Relaxed structures: Hg0.375Cd0.125Mg0.5Te/CdTe on CdTe(001)

Each layer is strained to the substrate's lattice, and an alloy is one quasirandom cell.

Bulk Hg0.375Cd0.125Mg0.5Te, strained in its (001) plane (2 Cd, 6 Hg, 8 Mg and 16 Te atoms), relaxed in r2SCAN+rVV10:
32
Lattice="9.232 0 0 0 9.232 0 0 0 12.8859" pbc="T T T"
Hg 0.001 0.002 0.792
Mg 4.615 4.615 0.799
Hg 9.224 4.622 0.796
Hg 4.623 9.219 0.785
Te 2.33 4.625 2.398
Te 6.892 4.653 2.414
Te 2.312 9.224 2.42
Te 6.928 9.213 2.436
Hg 2.309 2.312 4.035
Hg 6.92 2.32 4.03
Mg 6.924 6.923 4.035
Cd 2.318 6.916 4.058
Te 9.205 6.885 5.638
Te 4.615 2.309 5.694
Te 9.23 2.326 5.671
Te 4.654 6.923 5.665
Mg 4.616 9.227 7.244
Mg 4.62 4.62 7.252
Mg 9.22 4.619 7.272
Hg 9.215 9.216 7.27
Te 2.309 4.653 8.826
Te 6.918 4.614 8.862
Te 2.341 9.208 8.864
Te 6.875 9.23 8.898
Cd 2.327 2.323 10.45
Mg 6.922 2.312 10.459
Mg 2.311 6.923 10.466
Mg 6.921 6.918 10.467
Te 9.22 2.312 12.04
Te 0 6.928 12.019
Te 4.614 6.878 12.045
Te 4.646 2.339 12.074

A superlattice of the two layers (27 Cd, 11 Hg, 10 Mg and 48 Te atoms), relaxed in r2SCAN:
96
Lattice="9.232 0 0 0 9.232 0 0 0 38.9129" pbc="T T T"
Hg 9.228 0.004 0.818
Mg 4.62 4.604 0.812
Hg 9.224 4.622 0.814
Hg 4.622 9.22 0.808
Te 2.339 4.625 2.41
Te 6.887 4.655 2.429
Te 2.31 9.229 2.447
Te 6.923 9.214 2.464
Hg 2.313 2.319 4.06
Hg 6.918 2.326 4.054
Cd 2.318 6.915 4.074
Mg 6.921 6.922 4.051
Te 9.2 6.881 5.648
Te 4.616 2.315 5.724
Te 9.23 2.338 5.693
Te 4.657 6.922 5.676
Mg 4.621 9.22 7.247
Mg 4.626 4.632 7.265
Mg 9.222 4.628 7.288
Hg 9.216 9.216 7.276
Te 2.313 4.656 8.824
Te 6.92 4.615 8.859
Te 2.348 9.201 8.862
Te 6.871 9.226 8.896
Cd 2.329 2.322 10.44
Mg 6.916 2.313 10.437
Mg 6.911 6.912 10.448
Mg 2.318 6.918 10.457
Te 9.21 2.31 12.016
Te 4.616 6.869 12.029
Te 9.228 6.925 11.987
Te 4.652 2.34 12.058
Hg 4.626 9.214 13.646
Hg 9.227 9.229 13.649
Mg 4.62 4.611 13.666
Hg 9.22 4.622 13.655
Te 2.331 4.625 15.253
Te 6.89 4.658 15.28
Te 2.309 9.223 15.274
Te 6.928 9.202 15.303
Hg 2.307 2.314 16.887
Hg 6.922 2.319 16.886
Cd 2.313 6.915 16.911
Mg 6.931 6.919 16.904
Te 0 2.314 18.528
Te 4.614 2.311 18.536
Te 4.651 6.925 18.503
Te 9.208 6.927 18.501
Cd 0 4.629 20.15
Cd 4.617 9.224 20.149
Cd 9.231 9.228 20.145
Cd 4.618 4.627 20.153
Te 2.308 4.621 21.781
Te 6.926 4.618 21.788
Te 2.307 9.229 21.778
Te 6.926 9.231 21.785
Cd 2.308 2.308 23.409
Cd 6.925 2.308 23.415
Cd 2.308 6.925 23.417
Cd 6.925 6.925 23.419
Te 0.002 2.308 25.045
Te 4.615 2.308 25.044
Te 4.616 6.925 25.049
Te 0.001 6.924 25.05
Cd 0.001 0.001 26.68
Cd 4.616 0.001 26.679
Cd 0.001 4.615 26.679
Cd 4.615 4.615 26.679
Te 2.308 0 28.312
Te 6.924 0 28.311
Te 2.308 4.616 28.312
Te 6.924 4.615 28.311
Cd 2.307 2.307 29.943
Cd 6.924 2.308 29.943
Cd 2.307 6.924 29.944
Cd 6.924 6.924 29.943
Te 0 2.306 31.575
Te 4.616 2.307 31.573
Te 0 6.925 31.576
Te 4.616 6.924 31.574
Cd 0 0 33.211
Cd 4.615 0 33.206
Cd 0 4.615 33.204
Cd 4.615 4.615 33.202
Te 2.31 0.002 34.842
Te 6.92 0 34.84
Te 2.308 4.612 34.836
Te 6.923 4.613 34.833
Cd 2.316 2.308 36.476
Cd 6.913 2.307 36.472
Cd 2.317 6.922 36.467
Cd 6.914 6.922 36.465
Te 4.617 2.332 38.118
Te 9.228 2.31 38.092
Te 4.616 6.88 38.111
Te 9.23 6.93 38.081
